Relaxed structures from a DFT study of the 180° domain wall on (10-10) in wurtzite Al0.833Ga0.167N

They can include metastable forms and reference structures, such as a clean host or a free molecule. Learned potentials proposed many of the starting structures, and made any amorphous part.

The alloy with the wall at one place (Al90Ga18N108), relaxed in r2SCAN+rVV10:
216
Lattice="10.0251 0 -0.0034 0 9.3442 -0.0002 -0.0088 1.5584 24.3427" pbc="T T T"
N 2.752 2.22 0.932
N 2.759 5.4 0.928
N 7.755 5.37 0.932
Al 9.679 5.37 0.947
N 7.78 8.439 0.922
Al 9.698 8.475 0.946
Al 4.665 2.249 0.956
Al 9.698 2.247 0.952
N 7.786 2.281 0.971
Al 4.675 5.375 0.955
N 2.739 8.473 0.95
Al 4.66 8.47 0.955
N 0.258 0.688 1.823
Al 2.151 0.686 1.806
N 5.218 0.686 1.826
Ga 7.158 0.678 1.809
N 0.209 3.813 1.825
Ga 2.147 3.813 1.817
N 5.263 3.809 1.819
Al 7.162 3.826 1.806
N 0.256 6.919 1.825
Al 2.148 6.922 1.81
N 5.274 6.925 1.825
Al 7.165 6.916 1.804
N 2.755 0.726 3.599
Al 4.646 0.688 3.627
N 7.792 0.653 3.641
Al 9.68 0.695 3.618
Al 4.658 3.815 3.623
Al 9.669 3.812 3.623
N 7.774 3.85 3.595
N 2.774 6.883 3.596
Al 4.67 6.918 3.62
N 7.759 6.919 3.603
Al 9.659 6.915 3.614
N 2.768 3.812 3.663
N 0.252 2.254 4.511
Al 2.153 2.254 4.519
N 5.207 2.252 4.517
Ga 7.159 2.256 4.511
N 0.251 5.366 4.511
Al 2.153 5.365 4.522
N 5.267 5.364 4.52
Al 7.168 5.376 4.51
N 0.2 8.474 4.512
Ga 2.148 8.473 4.516
N 5.257 8.477 4.515
Al 7.167 8.461 4.516
N 2.726 2.247 6.322
Al 4.624 2.255 6.311
N 7.821 2.257 6.322
Al 9.706 2.253 6.314
N 2.75 5.369 6.315
Al 4.649 5.369 6.31
N 7.784 5.403 6.291
Al 9.684 5.365 6.304
N 7.775 8.435 6.301
Al 4.658 8.47 6.31
Al 9.669 8.476 6.31
N 2.768 8.479 6.358
N 0.241 0.684 7.214
Al 2.141 0.69 7.218
N 5.223 0.697 7.173
Ga 7.167 0.684 7.22
N 0.253 3.816 7.218
Al 2.155 3.814 7.216
N 5.2 3.807 7.214
Ga 7.157 3.823 7.223
N 0.271 6.922 7.174
Al 2.163 6.917 7.22
N 5.253 6.918 7.213
Al 7.153 6.916 7.211
N 2.694 0.694 9.021
Ga 4.645 0.696 9.024
Al 9.684 0.696 9.017
N 2.75 3.809 9.011
Al 4.65 3.813 9.021
Al 9.685 3.807 9.014
N 2.755 6.917 9.014
Al 4.662 6.913 9.014
N 7.712 6.914 9.01
Ga 9.668 6.919 9.01
N 7.781 0.689 9.065
N 7.787 3.819 9.058
N 0.246 2.251 9.911
Al 2.138 2.261 9.899
N 5.282 2.288 9.93
Al 7.174 2.259 9.912
N 0.268 5.333 9.937
Al 2.162 5.363 9.912
N 5.254 5.361 9.915
Al 7.154 5.364 9.924
N 5.27 8.445 9.933
N 0.26 8.509 9.939
Al 2.148 8.468 9.904
Al 7.161 8.471 9.911
N 2.777 2.289 11.673
Al 4.661 2.26 11.719
N 7.788 2.292 11.693
Al 9.673 2.253 11.707
N 2.769 5.367 11.706
Al 4.657 5.365 11.719
N 7.774 5.367 11.719
Al 9.671 5.367 11.72
N 2.773 8.437 11.685
N 7.787 8.433 11.689
Al 4.657 8.468 11.723
Al 9.672 8.472 11.724
N 0.262 3.807 12.545
Al 2.177 3.816 12.57
N 5.248 3.812 12.583
Al 7.168 3.813 12.578
N 0.245 6.919 12.588
Al 2.167 6.91 12.577
N 5.247 6.917 12.584
Al 7.166 6.915 12.579
N 0.18 10.039 12.6
Ga 2.178 10.04 12.566
N 5.195 10.036 12.591
Ga 7.194 10.036 12.573
N 2.326 3.801 14.445
Ga 0.333 3.796 14.48
Al 5.33 3.802 14.468
N 7.252 3.767 14.452
Al 0.348 6.936 14.47
N 2.268 6.924 14.46
Al 5.335 6.929 14.468
N 7.25 6.961 14.453
Al 0.322 10.03 14.477
N 2.238 10.041 14.504
Al 5.333 10.034 14.472
N 7.247 10.035 14.509
Al 2.859 2.249 15.34
N 4.748 2.243 15.343
Al 7.848 2.244 15.348
Al 2.865 5.366 15.318
N 4.756 5.37 15.335
Ga 7.858 5.364 15.329
Al 2.85 8.479 15.326
N 4.737 8.48 15.34
Al 7.865 8.483 15.333
N 9.756 8.475 15.34
N 9.737 2.213 15.37
N 9.795 5.403 15.361
N 2.242 2.248 17.137
Al 5.355 2.243 17.138
N 7.255 2.251 17.15
N 2.247 5.33 17.106
Al 5.347 5.361 17.135
Al 0.344 8.487 17.14
N 2.236 8.514 17.111
Al 5.356 8.489 17.132
N 7.251 8.516 17.118
Al 0.344 2.243 17.155
N 7.233 5.324 17.166
Al 0.359 5.361 17.154
Al 2.839 3.8 18.025
N 4.732 3.8 17.991
Al 7.873 3.794 18.037
N 9.772 3.806 18.03
Ga 2.852 6.925 18.036
N 4.809 6.928 18.033
Ga 7.866 6.926 18.042
N 9.825 6.924 18.042
Al 2.846 10.04 18.026
N 4.751 10.037 18.037
Al 7.859 10.043 18.035
N 9.76 10.034 18.038
Al 0.33 3.808 19.839
N 2.228 3.841 19.811
Ga 5.372 3.808 19.826
N 7.328 3.807 19.842
Al 5.355 6.935 19.839
Al 0.33 10.028 19.838
N 2.227 9.995 19.807
Al 5.364 10.022 19.829
N 7.268 10.03 19.83
Al 0.343 6.928 19.853
N 2.233 6.929 19.88
N 7.251 6.925 19.884
Ga 2.849 2.244 20.723
Al 7.875 2.236 20.725
N 9.776 2.245 20.736
Al 2.831 5.368 20.732
N 4.715 5.398 20.705
Al 7.889 5.371 20.725
N 9.781 5.368 20.739
Al 2.852 8.482 20.735
N 4.754 8.484 20.736
Al 7.862 8.483 20.738
N 9.759 8.479 20.739
N 4.793 2.211 20.752
Al 0.348 2.243 22.545
N 7.244 2.206 22.509
Al 0.354 5.37 22.549
N 2.249 5.367 22.536
Ga 5.35 5.371 22.54
N 7.288 5.404 22.505
Al 0.345 8.482 22.541
N 2.236 8.486 22.527
Al 5.356 8.491 22.54
N 7.25 8.482 22.528
N 2.228 2.241 22.568
Al 5.355 2.232 22.554
Al 2.826 3.804 23.4
N 4.75 3.771 23.419
Ga 7.85 3.803 23.385
N 9.839 3.806 23.418
Al 2.833 6.932 23.394
Al 7.857 6.939 23.398
N 9.781 6.927 23.407
N 4.749 6.966 23.423
Al 2.83 10.03 23.41
N 4.752 10.031 23.416
Al 7.859 10.022 23.394
N 9.778 10.034 23.402

The alloy with the wall at one place (Al90Ga18N108), relaxed in r2SCAN+rVV10:
216
Lattice="10.0251 0 0.0038 0 9.3442 -0.0002 0.0087 1.5584 24.3427" pbc="T T T"
N 2.732 2.254 0.938
Al 4.652 2.258 0.946
N 7.772 2.285 0.928
Al 9.689 2.261 0.949
Al 4.68 5.361 0.947
N 7.713 8.438 0.91
N 2.732 8.472 0.94
Al 4.658 8.471 0.946
N 2.767 5.363 0.982
N 7.773 5.367 0.985
Al 9.689 5.358 0.958
Ga 9.7 8.471 0.959
N 0.268 0.73 1.839
Al 2.157 0.692 1.799
N 5.202 0.697 1.813
Ga 7.144 0.692 1.801
N 0.26 3.806 1.821
Al 2.148 3.806 1.804
N 5.271 3.802 1.816
Al 7.161 3.81 1.808
Al 2.164 6.92 1.821
N 5.26 6.918 1.818
Al 7.152 6.916 1.82
N 0.279 6.881 1.851
N 2.753 0.654 3.593
Al 4.641 0.687 3.615
N 7.791 0.655 3.631
Al 9.676 0.69 3.63
N 2.762 3.842 3.589
Al 4.655 3.816 3.611
N 7.774 3.843 3.592
Al 9.669 3.815 3.619
N 2.757 6.922 3.624
Al 4.657 6.915 3.615
N 7.769 6.92 3.615
Al 9.669 6.914 3.635
N 0.192 2.256 4.521
Ga 2.147 2.251 4.514
N 5.197 2.251 4.51
Ga 7.158 2.255 4.518
N 0.249 5.361 4.521
Al 2.153 5.367 4.505
N 5.264 5.364 4.51
Al 7.166 5.37 4.508
N 0.241 8.474 4.514
Al 2.139 8.472 4.5
N 5.28 8.476 4.462
Al 7.172 8.466 4.514
Al 4.656 2.261 6.32
Al 9.671 2.257 6.33
N 2.771 5.324 6.287
Al 4.671 5.352 6.309
N 7.758 5.355 6.303
Al 9.66 5.352 6.315
N 2.713 8.515 6.291
Ga 4.662 8.477 6.307
N 7.756 8.476 6.315
Al 9.66 8.482 6.315
N 2.76 2.249 6.361
N 7.78 2.26 6.356
N 0.233 0.692 7.206
Al 2.125 0.698 7.208
N 5.295 0.728 7.195
Al 7.179 0.696 7.203
N 0.25 3.812 7.216
Al 2.149 3.808 7.213
N 5.263 3.806 7.215
Al 7.161 3.811 7.213
N 0.182 6.915 7.21
Ga 2.13 6.911 7.201
N 5.272 6.883 7.234
Al 7.173 6.911 7.201
N 2.695 0.694 9.008
Ga 4.642 0.701 9.028
N 7.792 0.731 8.987
Al 9.678 0.695 9.019
N 2.761 3.809 9.005
Al 4.655 3.813 9.016
N 7.777 3.813 9.003
Al 9.669 3.814 9.022
N 2.766 6.916 9.04
Al 4.651 6.906 9.024
N 7.787 6.875 8.99
Al 9.67 6.91 9.03
N 0.226 2.256 9.88
Al 2.145 2.262 9.867
N 5.27 2.291 9.905
Al 7.19 2.264 9.877
N 0.252 5.361 9.888
Al 2.172 5.357 9.886
N 5.243 5.359 9.887
Al 7.163 5.35 9.871
N 5.209 8.443 9.914
N 0.227 8.475 9.879
Al 2.152 8.472 9.873
Ga 7.195 8.478 9.865
N 2.247 2.286 11.74
N 7.259 5.324 11.742
N 2.256 8.448 11.745
Al 0.329 2.256 11.765
Al 5.375 2.26 11.779
N 7.298 2.254 11.758
Al 0.358 5.356 11.771
N 2.279 5.358 11.768
Al 5.342 5.359 11.772
Al 0.342 8.481 11.767
Al 5.353 8.473 11.785
N 7.264 8.512 11.797
Al 2.866 3.805 12.627
N 4.759 3.803 12.649
Al 7.879 3.803 12.626
N 9.768 3.811 12.642
Al 2.865 6.917 12.624
N 4.758 6.916 12.647
Ga 7.884 6.905 12.63
N 9.824 6.917 12.644
Ga 2.866 10.043 12.627
N 4.806 10.045 12.642
N 9.778 10.037 12.645
Al 7.882 10.055 12.633
Al 0.346 3.803 14.436
N 2.241 3.768 14.412
Al 5.382 3.8 14.439
N 7.283 3.805 14.425
Al 0.371 6.92 14.442
Al 5.361 6.922 14.445
N 2.261 6.956 14.418
Al 0.36 10.042 14.441
Al 5.37 10.044 14.446
N 7.265 10.08 14.418
N 7.248 6.882 14.461
N 2.251 10.041 14.478
N 9.776 2.248 15.338
Al 2.862 2.251 15.339
N 4.764 2.254 15.335
Al 7.875 2.261 15.331
Al 7.875 5.348 15.336
Ga 2.868 5.357 15.334
N 4.816 5.355 15.335
N 9.785 5.367 15.334
Al 2.864 8.485 15.338
N 4.765 8.486 15.327
Ga 7.882 8.485 15.33
N 9.834 8.479 15.343
Al 0.368 2.252 17.122
N 2.27 2.257 17.134
Al 5.357 2.252 17.133
N 7.253 2.284 17.109
N 7.265 5.327 17.12
Al 0.359 5.36 17.126
Al 5.372 5.357 17.135
Al 0.391 8.481 17.134
N 2.286 8.48 17.14
Al 5.337 8.485 17.132
N 7.224 8.482 17.144
N 2.25 5.356 17.177
Al 2.876 3.802 18.036
N 4.773 3.807 18.037
Al 7.866 3.802 18.033
N 9.762 3.803 17.992
Al 2.854 6.919 18.041
N 4.749 6.915 17.994
Ga 7.895 6.913 18.035
N 9.847 6.924 18.035
Al 2.861 10.045 18.035
N 4.763 10.044 18.039
N 9.841 10.038 18.035
Ga 7.885 10.052 18.041
Ga 0.362 3.804 19.829
N 2.314 3.798 19.832
Al 5.366 3.799 19.836
N 7.277 3.803 19.83
Al 0.367 6.927 19.84
N 2.272 6.922 19.844
Ga 5.365 6.924 19.841
Al 0.366 10.035 19.838
N 2.266 10.046 19.831
Al 5.358 10.043 19.838
N 7.311 6.921 19.88
N 7.256 10.04 19.876
Al 2.878 2.244 20.734
N 4.775 2.25 20.741
Al 7.865 2.253 20.739
Al 2.869 5.359 20.724
Al 7.881 5.35 20.73
Al 2.856 8.489 20.721
Al 7.891 8.49 20.729
N 9.788 8.48 20.728
N 9.762 2.215 20.753
N 4.757 5.326 20.758
N 9.772 5.399 20.756
N 4.742 8.518 20.755
N 2.256 2.249 22.527
Al 0.363 2.252 22.534
Al 5.368 2.251 22.546
N 7.26 2.256 22.536
N 2.243 5.322 22.505
N 7.257 5.319 22.508
Al 0.359 5.36 22.543
Al 5.372 5.35 22.545
Al 0.357 8.481 22.528
N 2.241 8.522 22.505
Al 5.368 8.491 22.541
N 7.253 8.518 22.5
Al 2.852 3.797 23.398
N 4.771 3.804 23.41
Al 7.874 3.798 23.397
N 9.796 3.803 23.405
Ga 2.839 6.923 23.388
N 4.838 6.921 23.41
Ga 7.847 6.923 23.39
N 9.847 6.925 23.422
Al 2.852 10.044 23.4
N 4.772 10.04 23.409
Al 7.862 10.044 23.385
N 9.777 10.038 23.363

The alloy with the wall at one place (Al90Ga18N108), relaxed in r2SCAN+rVV10:
216
Lattice="10.0252 0 0 0 9.3442 0 0.018 1.5578 24.3427" pbc="T T T"
N 2.734 2.254 0.938
Al 4.654 2.259 0.944
N 7.774 2.285 0.928
Al 9.691 2.261 0.947
Al 4.682 5.36 0.946
N 7.715 8.438 0.91
N 2.734 8.472 0.94
Al 4.66 8.47 0.945
N 2.769 5.363 0.982
N 7.775 5.367 0.984
Al 9.691 5.358 0.955
Ga 9.702 8.471 0.956
N 0.271 0.73 1.841
Al 2.159 0.692 1.798
N 5.205 0.697 1.81
Ga 7.146 0.692 1.8
N 0.262 3.806 1.823
Al 2.149 3.805 1.803
N 5.273 3.802 1.813
Al 7.163 3.81 1.807
Al 2.166 6.92 1.82
N 5.262 6.918 1.815
Al 7.154 6.915 1.819
N 0.281 6.881 1.853
N 2.756 0.654 3.593
Al 4.646 0.687 3.613
N 7.795 0.656 3.631
Al 9.68 0.69 3.631
N 2.765 3.841 3.588
Al 4.659 3.816 3.608
N 7.778 3.843 3.592
Al 9.673 3.815 3.62
N 2.76 6.922 3.624
Al 4.662 6.915 3.613
N 7.773 6.92 3.614
Al 9.673 6.915 3.635
N 0.196 2.255 4.524
Ga 2.147 2.251 4.51
N 5.2 2.252 4.507
Ga 7.158 2.255 4.512
N 0.251 5.362 4.525
Al 2.152 5.367 4.499
N 5.268 5.363 4.506
Al 7.168 5.37 4.504
N 0.244 8.474 4.52
Al 2.14 8.472 4.496
N 5.285 8.476 4.455
Al 7.176 8.466 4.508
Al 4.653 2.265 6.321
Al 9.673 2.255 6.337
N 2.782 5.321 6.282
Al 4.671 5.35 6.309
N 7.77 5.355 6.301
Al 9.661 5.356 6.323
N 2.726 8.517 6.287
Ga 4.664 8.476 6.303
N 7.77 8.476 6.309
Al 9.665 8.481 6.327
N 2.77 2.251 6.361
N 7.794 2.259 6.352
N 0.237 0.692 7.193
Al 2.154 0.7 7.194
N 5.288 0.729 7.151
Al 7.194 0.695 7.172
N 0.243 3.812 7.192
Al 2.162 3.808 7.19
N 5.26 3.806 7.186
Al 7.179 3.81 7.185
N 0.174 6.916 7.205
Ga 2.169 6.91 7.171
N 5.265 6.884 7.192
Al 7.189 6.912 7.174
N 7.324 0.729 9.04
Al 0.342 0.698 9.078
N 2.268 0.694 9.073
Ga 5.339 0.699 9.086
Al 0.339 3.812 9.077
N 2.258 3.815 9.068
Al 5.354 3.815 9.071
N 7.276 3.807 9.064
Al 0.337 6.912 9.083
N 2.25 6.911 9.106
Al 5.35 6.904 9.073
N 7.268 6.884 9.054
Al 2.846 2.26 9.928
Al 7.884 2.265 9.928
N 9.775 2.255 9.943
Al 2.86 5.356 9.942
N 4.749 5.359 9.945
Al 7.873 5.351 9.929
Al 2.848 8.477 9.932
Ga 7.887 8.477 9.93
N 4.734 2.295 9.971
N 9.765 5.361 9.954
N 4.739 8.439 9.96
N 9.826 8.478 9.953
Al 0.342 2.255 11.744
N 2.233 2.286 11.716
Al 5.378 2.261 11.747
N 7.279 2.254 11.726
N 7.249 5.323 11.711
Al 0.365 5.356 11.745
N 2.266 5.358 11.744
Al 5.353 5.358 11.744
N 2.255 8.448 11.724
Al 0.368 8.482 11.752
Al 5.357 8.471 11.751
N 7.244 8.512 11.76
Al 2.857 3.805 12.634
N 4.762 3.804 12.646
Al 7.868 3.802 12.629
N 9.769 3.81 12.636
Al 2.859 6.915 12.632
N 4.762 6.915 12.641
Ga 7.877 6.908 12.632
N 9.83 6.918 12.639
Ga 2.864 10.045 12.637
N 4.813 10.043 12.634
N 9.779 10.036 12.639
Al 7.87 10.053 12.632
Al 0.339 3.803 14.432
N 2.237 3.767 14.414
Al 5.376 3.8 14.433
N 7.279 3.804 14.423
Al 0.366 6.919 14.439
Al 5.357 6.922 14.438
N 2.258 6.955 14.42
Al 0.354 10.043 14.437
Al 5.366 10.043 14.439
N 7.262 10.079 14.415
N 7.246 6.883 14.458
N 2.247 10.041 14.48
N 9.773 2.248 15.335
Al 2.861 2.251 15.341
N 4.761 2.253 15.334
Al 7.873 2.261 15.33
Al 7.874 5.348 15.335
Ga 2.867 5.356 15.336
N 4.814 5.355 15.334
N 9.782 5.366 15.331
Al 2.863 8.484 15.34
N 4.763 8.485 15.325
Ga 7.881 8.485 15.33
N 9.832 8.479 15.34
Al 0.366 2.252 17.121
N 2.268 2.257 17.135
Al 5.355 2.252 17.131
N 7.251 2.284 17.108
N 7.263 5.327 17.118
Al 0.356 5.359 17.126
Al 5.37 5.357 17.134
Al 0.39 8.481 17.134
N 2.285 8.48 17.14
Al 5.335 8.485 17.13
N 7.222 8.482 17.142
N 2.248 5.356 17.178
Al 2.874 3.801 18.036
N 4.772 3.807 18.035
Al 7.865 3.801 18.032
N 9.76 3.803 17.988
Al 2.853 6.919 18.041
N 4.748 6.915 17.993
Ga 7.894 6.913 18.035
N 9.846 6.924 18.031
Al 2.86 10.045 18.036
N 4.762 10.043 18.038
N 9.84 10.038 18.031
Ga 7.883 10.052 18.04
Ga 0.361 3.804 19.829
N 2.314 3.798 19.832
Al 5.366 3.799 19.835
N 7.276 3.803 19.829
Al 0.366 6.927 19.84
N 2.271 6.921 19.844
Ga 5.364 6.924 19.84
Al 0.365 10.035 19.838
N 2.265 10.045 19.831
Al 5.357 10.043 19.837
N 7.31 6.921 19.88
N 7.255 10.04 19.875
Al 2.878 2.244 20.734
N 4.775 2.25 20.74
N 9.762 2.215 20.749
Al 7.865 2.253 20.739
Al 2.869 5.359 20.724
Al 7.881 5.35 20.729
Al 2.856 8.489 20.721
Al 7.891 8.489 20.729
N 9.788 8.48 20.725
N 4.757 5.326 20.756
N 9.772 5.398 20.752
N 4.742 8.518 20.754
N 2.256 2.249 22.527
Al 0.363 2.252 22.534
Al 5.369 2.251 22.545
N 7.261 2.256 22.536
N 2.243 5.322 22.504
N 7.258 5.319 22.508
Al 0.36 5.36 22.544
Al 5.372 5.35 22.544
Al 0.358 8.481 22.528
N 2.241 8.522 22.505
Al 5.369 8.491 22.54
N 7.254 8.518 22.5
Al 2.853 3.797 23.397
N 4.772 3.803 23.408
Al 7.876 3.798 23.397
N 9.797 3.803 23.401
Ga 2.84 6.923 23.387
N 4.838 6.921 23.409
Ga 7.849 6.923 23.39
N 9.848 6.925 23.419
Al 2.853 10.044 23.4
N 4.773 10.04 23.407
Al 7.864 10.044 23.385
N 9.778 10.038 23.359

The alloy with the wall at one place (Al90Ga18N108), relaxed in r2SCAN+rVV10:
216
Lattice="10.0252 0 0 0 9.3442 0 0.018 1.5578 24.3427" pbc="T T T"
N 2.744 2.256 0.942
Al 4.664 2.26 0.95
N 7.784 2.286 0.932
Al 9.701 2.263 0.949
N 7.725 8.44 0.913
N 2.744 8.474 0.944
Al 4.67 8.472 0.95
N 2.779 5.365 0.986
Al 4.692 5.362 0.951
N 7.785 5.369 0.988
Al 9.701 5.36 0.958
Ga 9.712 8.472 0.959
N 0.281 0.732 1.842
Al 2.169 0.694 1.803
N 5.215 0.698 1.817
Ga 7.156 0.694 1.805
N 0.273 3.808 1.824
Al 2.16 3.807 1.808
N 5.283 3.804 1.819
Al 7.173 3.812 1.812
Al 2.177 6.921 1.825
N 5.272 6.919 1.822
Al 7.164 6.917 1.824
N 0.291 6.882 1.855
N 2.766 0.655 3.597
Al 4.654 0.689 3.618
N 7.804 0.657 3.635
Al 9.689 0.692 3.629
N 2.775 3.843 3.593
Al 4.668 3.818 3.614
N 7.787 3.845 3.596
Al 9.682 3.816 3.619
N 2.77 6.924 3.628
Al 4.67 6.917 3.618
N 7.782 6.922 3.619
Al 9.682 6.916 3.635
N 0.206 2.257 4.524
Ga 2.162 2.253 4.519
N 5.211 2.252 4.514
Ga 7.172 2.256 4.522
N 0.262 5.363 4.525
Al 2.166 5.369 4.51
N 5.278 5.366 4.513
Al 7.18 5.372 4.512
N 0.254 8.476 4.518
Al 2.153 8.473 4.505
N 5.293 8.477 4.466
Al 7.186 8.467 4.518
Al 4.669 2.263 6.322
Al 9.683 2.258 6.328
N 2.785 5.326 6.291
Al 4.684 5.354 6.311
N 7.773 5.357 6.306
Al 9.674 5.354 6.314
N 2.727 8.517 6.296
Ga 4.675 8.478 6.309
N 7.77 8.477 6.318
Al 9.673 8.484 6.313
N 2.775 2.25 6.366
N 7.794 2.261 6.359
N 0.247 0.694 7.212
Al 2.141 0.7 7.217
N 5.309 0.73 7.197
Al 7.197 0.697 7.213
N 0.265 3.812 7.22
Al 2.166 3.81 7.223
N 5.278 3.809 7.219
Al 7.179 3.813 7.221
N 0.198 6.918 7.213
Ga 2.148 6.912 7.212
N 5.287 6.884 7.237
Al 7.189 6.913 7.209
N 2.701 0.694 9.016
Ga 4.657 0.704 9.021
N 7.801 0.731 8.995
Al 9.698 0.697 9.017
N 2.77 3.813 9.013
Al 4.677 3.817 9.015
N 7.787 3.813 9.008
Al 9.689 3.813 9.016
N 2.775 6.917 9.05
Al 4.672 6.905 9.022
N 7.793 6.881 8.996
Al 9.686 6.915 9.022
N 0.256 2.257 9.917
Al 2.153 2.264 9.901
N 5.294 2.292 9.933
Al 7.189 2.264 9.902
N 0.271 5.363 9.91
Al 2.167 5.358 9.915
N 5.274 5.362 9.924
Al 7.174 5.352 9.9
N 5.238 8.444 9.934
N 0.252 8.476 9.913
Al 2.15 8.473 9.905
Ga 7.178 8.482 9.898
N 2.796 2.292 11.677
Al 4.684 2.263 11.72
N 7.783 2.255 11.699
Al 9.674 2.253 11.717
N 7.809 5.324 11.676
N 2.769 5.357 11.712
Al 4.663 5.358 11.725
Al 9.697 5.36 11.711
N 2.776 8.448 11.684
Al 4.66 8.476 11.73
N 7.817 8.517 11.732
Al 9.697 8.481 11.723
N 0.249 3.804 12.579
Al 2.169 3.809 12.573
N 5.274 3.813 12.59
Al 7.195 3.802 12.574
N 0.255 6.918 12.578
Al 2.18 6.915 12.572
N 5.207 6.918 12.6
Ga 7.2 6.911 12.566
N 0.208 10.045 12.599
Ga 2.197 10.046 12.572
N 5.257 10.039 12.575
Al 7.184 10.056 12.573
N 2.256 3.77 14.447
N 2.27 6.956 14.448
N 7.269 10.081 14.446
Al 0.339 3.801 14.464
Al 5.382 3.804 14.469
N 7.305 3.807 14.452
Al 0.355 6.921 14.464
Al 5.357 6.923 14.477
N 7.267 6.884 14.493
Al 0.356 10.045 14.476
N 2.271 10.043 14.51
Al 5.352 10.044 14.464
N 9.776 2.249 15.343
Al 2.876 2.255 15.339
N 4.765 2.257 15.338
Al 7.885 2.261 15.326
Al 7.891 5.348 15.334
Ga 2.876 5.359 15.333
N 4.814 5.356 15.343
N 9.787 5.367 15.335
Al 2.875 8.483 15.338
N 4.764 8.486 15.334
Ga 7.889 8.491 15.325
N 9.831 8.481 15.347
Al 0.379 2.254 17.131
N 2.279 2.259 17.139
Al 5.368 2.253 17.14
N 7.261 2.286 17.111
N 7.274 5.328 17.122
Al 0.37 5.361 17.134
Al 5.382 5.358 17.143
Al 0.401 8.482 17.142
N 2.294 8.481 17.144
Al 5.346 8.487 17.14
N 7.232 8.484 17.146
N 2.258 5.357 17.182
Al 2.884 3.803 18.039
N 4.782 3.808 18.04
Al 7.874 3.803 18.034
N 9.77 3.805 17.992
Al 2.862 6.92 18.044
N 4.758 6.917 17.998
Ga 7.902 6.914 18.036
N 9.855 6.925 18.035
Al 2.868 10.046 18.038
N 4.772 10.046 18.042
N 9.85 10.039 18.035
Ga 7.892 10.053 18.042
Ga 0.372 3.806 19.833
N 2.324 3.8 19.837
Al 5.376 3.8 19.84
N 7.287 3.804 19.832
Al 0.376 6.928 19.844
N 2.281 6.923 19.848
Ga 5.375 6.926 19.845
Al 0.376 10.036 19.842
N 2.275 10.047 19.835
Al 5.368 10.045 19.842
N 7.321 6.923 19.883
N 7.265 10.042 19.879
Al 2.888 2.246 20.738
N 4.785 2.251 20.744
Al 7.875 2.254 20.742
Al 2.879 5.361 20.728
Al 7.891 5.352 20.732
Al 2.866 8.491 20.725
Al 7.901 8.491 20.732
N 9.798 8.482 20.728
N 9.772 2.216 20.752
N 4.767 5.328 20.761
N 9.782 5.4 20.756
N 4.752 8.519 20.759
Al 0.374 2.253 22.538
N 2.266 2.25 22.531
Al 5.379 2.252 22.55
N 7.271 2.257 22.54
N 2.253 5.323 22.509
N 7.268 5.32 22.511
Al 0.37 5.362 22.547
Al 5.383 5.352 22.548
Al 0.368 8.482 22.532
N 2.251 8.523 22.509
Al 5.379 8.493 22.544
N 7.264 8.519 22.503
Al 2.863 3.799 23.402
N 4.782 3.805 23.413
Al 7.885 3.8 23.4
N 9.807 3.804 23.404
Ga 2.85 6.924 23.392
N 4.849 6.923 23.414
Ga 7.858 6.925 23.394
N 9.858 6.926 23.422
Al 2.863 10.046 23.404
N 4.783 10.042 23.412
Al 7.873 10.045 23.389
N 9.788 10.039 23.362
